Relaxed crystal structures

Zr3Cd2B4 (P-3m1), relaxed in r2SCAN+rVV10:
{"group": "P-3m1", "cell": {"a": 3.179, "c": 14.479}, "sites": [["Zr", "1a", 0, 0, 0], ["Zr", "2c", 0, 0, 0.2402], ["B", "2d", "1/3", "2/3", 0.1224], ["B", "2d", "1/3", "2/3", 0.8772], ["Cd", "2d", "1/3", "2/3", 0.4153]]}

Zr3Be4Bi2 (P-3m1), relaxed in r2SCAN+rVV10:
{"group": "P-3m1", "cell": {"a": 3.704, "c": 13.917}, "sites": [["Zr", "1a", 0, 0, 0], ["Zr", "2c", 0, 0, 0.2353], ["Be", "2d", "1/3", "2/3", 0.1168], ["Be", "2d", "1/3", "2/3", 0.8824], ["Bi", "2d", "1/3", "2/3", 0.3995]]}

Na2La7 (P-3m1), relaxed in r2SCAN+rVV10:
{"group": "P-3m1", "cell": {"a": 3.759, "c": 27.782}, "sites": [["La", "1a", 0, 0, 0], ["La", "2d", "1/3", "2/3", 0.1098], ["La", "2d", "1/3", "2/3", 0.7805], ["La", "2c", 0, 0, 0.3274], ["Na", "2d", "1/3", "2/3", 0.4439]]}

Na2Y7 (P-3m1), relaxed in r2SCAN+rVV10:
{"group": "P-3m1", "cell": {"a": 3.613, "c": 26.962}, "sites": [["Y", "1a", 0, 0, 0], ["Y", "2d", "1/3", "2/3", 0.1093], ["Y", "2c", 0, 0, 0.2181], ["Y", "2d", "1/3", "2/3", 0.3239], ["Na", "2d", "1/3", "2/3", 0.56]]}

Na2La2Th5 (P-3m1), relaxed in r2SCAN+rVV10:
{"group": "P-3m1", "cell": {"a": 3.567, "c": 27.21}, "sites": [["Th", "1a", 0, 0, 0], ["Th", "2d", "1/3", "2/3", 0.1062], ["Th", "2d", "1/3", "2/3", 0.7888], ["La", "2c", 0, 0, 0.3176], ["Na", "2d", "1/3", "2/3", 0.4412]]}

Na2Yb2Th5 (P-3m1), relaxed in r2SCAN+rVV10:
{"group": "P-3m1", "cell": {"a": 3.565, "c": 26.821}, "sites": [["Th", "1a", 0, 0, 0], ["Th", "2d", "1/3", "2/3", 0.1076], ["Th", "2d", "1/3", "2/3", 0.7854], ["Yb", "2c", 0, 0, 0.3223], ["Na", "2d", "1/3", "2/3", 0.4406]]}

Na2La2Th5 (P-3m1), relaxed in r2SCAN+rVV10:
{"group": "P-3m1", "cell": {"a": 3.57, "c": 53.976}, "sites": [["Th", "2d", "1/3", "2/3", 0.0267], ["Th", "2c", 0, 0, 0.0802], ["Th", "2d", "1/3", "2/3", 0.8663], ["Th", "2d", "1/3", "2/3", 0.1873], ["Th", "2c", 0, 0, 0.2403], ["La", "2d", "1/3", "2/3", 0.7056], ["La", "2d", "1/3", "2/3", 0.3515], ["Na", "2c", 0, 0, 0.4128], ["Na", "2d", "1/3", "2/3", 0.5287]]}
